Monoclinic KSePS from first principles

This crystal was derived from KSeAsS (Cc; itself a constructed crystal) by replacing As by P.

How was it computed?
We optimised the atoms and lattice with plane-wave PBEsol in our DFT code, keeping the symmetry. We then ran G0W0@r2SCAN (VASP) on the result.

Computing times, on virtual CPUs of a shared AMD EPYC server
Method | k-points | One run
PBEsol (our DFT code) | 5×5×5 | 52 s on 1 CPU
HSE06 (our DFT code) | 3×3×3 | 58 s on 1 CPU
PBE0 (our DFT code) | 3×3×3 | 65 s on 1 CPU
G0W0@r2SCAN (VASP) | 2×2×3 | not given
evGW0@r2SCAN (VASP) | 2×2×3 | not given
RPA@r2SCAN (VASP) | n/a | not given
One run is the wall time to compute the 8-atom cell from scratch, at fixed geometry with those k-points, plus any analysis of its bands, orbitals and charges, which differs between methods. Semilocal runs correct the energies, forces and stresses of HSE06 (our DFT code) and PBE0 (our DFT code) for a coarse k-mesh, and a single run's time leaves them out. The RPA's time for a cell covers about twenty starts of its program, on the primitive cell and several k-meshes, which count as one run.

The cell's proportions changed by 34% as it relaxed. The G0W0@r2SCAN gap is rough, as its basis and k-mesh aren't fully converged. The formation energy's elemental references include orthorhombic P and the S8 molecule.

What does the calculation predict?
Property | Method and value
Band gap (eV) | PBEsol gives 1.60, G0W0@r2SCAN gives 2.99
Formation energy (eV/atom) | PBEsol gives −0.623
Volume per atom (Å³) | PBEsol gives 28.13
Mean static permittivity | PBEsol gives 8.2

In PBEsol the gap is direct; the valence edge is mainly P p, Se p and S p; the conduction edge is mainly P p and Se p. The self-consistent evGW0@r2SCAN in the program VASP gives a band gap of 3.19 eV. The machine-learned potential MACE-MPA-0 disagrees on the volume per atom, giving 31.13 Å³. AM05 in the program VASP disagrees on the volume per atom, giving 30.51 Å³. PBEsol in the program GPAW has no result, as it relaxes the parent to another structure. PBEsol in the program VASP has no result, as it relaxes the parent to another structure.

What is known of its stability?
At 0 K, PBEsol finds no imaginary vibration at the zone centre, though the hybrid HSE06 in our DFT code finds almost no stiffness against one strain. The RPA's numerical error is about 5 meV per atom in a crystal with a clear gap and 15 in one without, or at times three times that, so it doesn't resolve smaller differences. In RPA@r2SCAN (VASP), at the PBEsol geometry and so with some strain energy, this crystal's formation energy from the elements is −0.759 eV/atom.

Where are the atoms?
The crystal is monoclinic (Cc). Its primitive cell in fractional coordinates:
a, b, c = 8.207, 8.207, 5.936 Å; α, β, γ = 123.44°, 123.44°, 44.47°
S 0.7691 0.3149 0.485
S 0.3149 0.7691 0.985
K 0.7444 0.2101 0.8882
K 0.2101 0.7444 0.3882
P 0.9073 0.5087 0.719
P 0.5087 0.9073 0.219
Se 0.9064 0.6053 0.412
Se 0.6053 0.9064 0.912